Relaxed structures from a DFT study of anatase TiO2 with 1 Ga for Ti and 1 P for Ti in 8 formula units; lowest arrangement found, stress-free

They can include metastable forms, forms that only their symmetry keeps from distorting, and reference structures, such as a clean host or a free molecule. Many lattices were held, and may come from another functional. Learned potentials proposed many of the starting structures, and made any amorphous part.

A crystal, started in the anatase structure (1 Ga, 16 O, 1 P and 6 Ti atoms), relaxed in PBEsol with the lattice free:
24
Lattice="3.8219 3.6944 -0.0237 3.785 -3.6577 0.0011 0.0279 0.0295 -10.0372" pbc="T T T"
Ga 3.818 -3.267 -9.949
O 3.678 -1.326 -9.629
O 3.686 1.253 -9.561
O 0.106 0.034 -8.168
Ti 3.827 1.725 -7.53
O 3.798 -0.021 -7.351
Ti 3.812 -1.85 -7.312
O 5.723 1.808 -7.103
O 1.952 1.88 -7.088
O 3.821 -2.082 -5.478
O 3.845 2.116 -5.55
Ti 5.698 1.821 -5.138
Ti 2.011 1.904 -5.131
O 2.165 0.009 -4.688
O 5.461 0.026 -4.712
O 2.097 1.893 -3.108
O 5.649 1.857 -3.111
Ti 1.846 0.03 -2.8
O 3.876 -3.475 -2.716
Ti 5.889 0.045 -2.548
O 3.75 -0.042 -1.81
O 6.087 -0.004 -0.762
O 1.713 0 -0.643
P 3.287 -0.024 -0.32

A crystal, started in the anatase structure (1 Ga, 16 O, 1 P and 6 Ti atoms), relaxed in r2SCAN+rVV10 with the lattice free:
24
Lattice="3.8099 3.6776 -0.0188 3.7757 -3.6437 0.01 0.0097 0.0351 -9.9924" pbc="T T T"
Ga 3.82 -3.272 -9.917
O 3.681 -1.336 -9.588
O 3.714 1.237 -9.539
O 0.124 0.023 -8.146
Ti 3.788 1.731 -7.509
Ti 3.773 -1.834 -7.294
O 3.643 -0.018 -7.312
O 5.68 -1.696 -7.06
O 5.666 1.71 -7.071
O 3.776 -2.079 -5.45
O 3.802 2.142 -5.537
Ti 5.642 1.809 -5.106
Ti 1.969 1.911 -5.111
O 2.121 0.015 -4.677
O 5.364 0.027 -4.639
O 2.199 1.896 -3.091
O 5.601 1.864 -3.069
Ti 1.855 0.047 -2.779
O 3.887 -3.354 -2.641
Ti 5.88 0.049 -2.503
O 3.774 -0.076 -1.803
O 6.075 -0.051 -0.716
O 1.754 -0.013 -0.621
P 3.318 -0.044 -0.319

A crystal, started in the anatase structure (1 Ga, 16 O, 1 P and 6 Ti atoms), relaxed in LDA with the lattice free:
24
Lattice="3.7654 3.6366 -0.0076 3.738 -3.6097 0.0212 -0.0198 0.0351 -9.902" pbc="T T T"
Ga 3.757 -3.279 -9.844
O 3.643 -1.348 -9.477
O 3.68 1.246 -9.436
O 0.102 0.007 -8.082
Ti 3.713 1.74 -7.425
O 3.519 -0.021 -7.268
Ti 3.693 -1.805 -7.245
O 5.575 -1.655 -6.979
O 5.565 1.643 -6.989
O 3.719 2.124 -5.483
O 3.693 -2.051 -5.39
Ti 5.624 -1.719 -5.044
Ti 5.544 1.784 -5.041
O 2.03 0.02 -4.646
O 5.228 0.021 -4.531
O 2.23 1.874 -3.075
O 5.594 1.848 -3.031
Ti 1.869 0.055 -2.741
O 3.871 -3.318 -2.531
Ti 5.823 0.043 -2.471
O 3.765 -0.076 -1.794
O 5.974 -0.071 -0.675
O 1.764 -0.019 -0.614
P 3.327 -0.047 -0.299
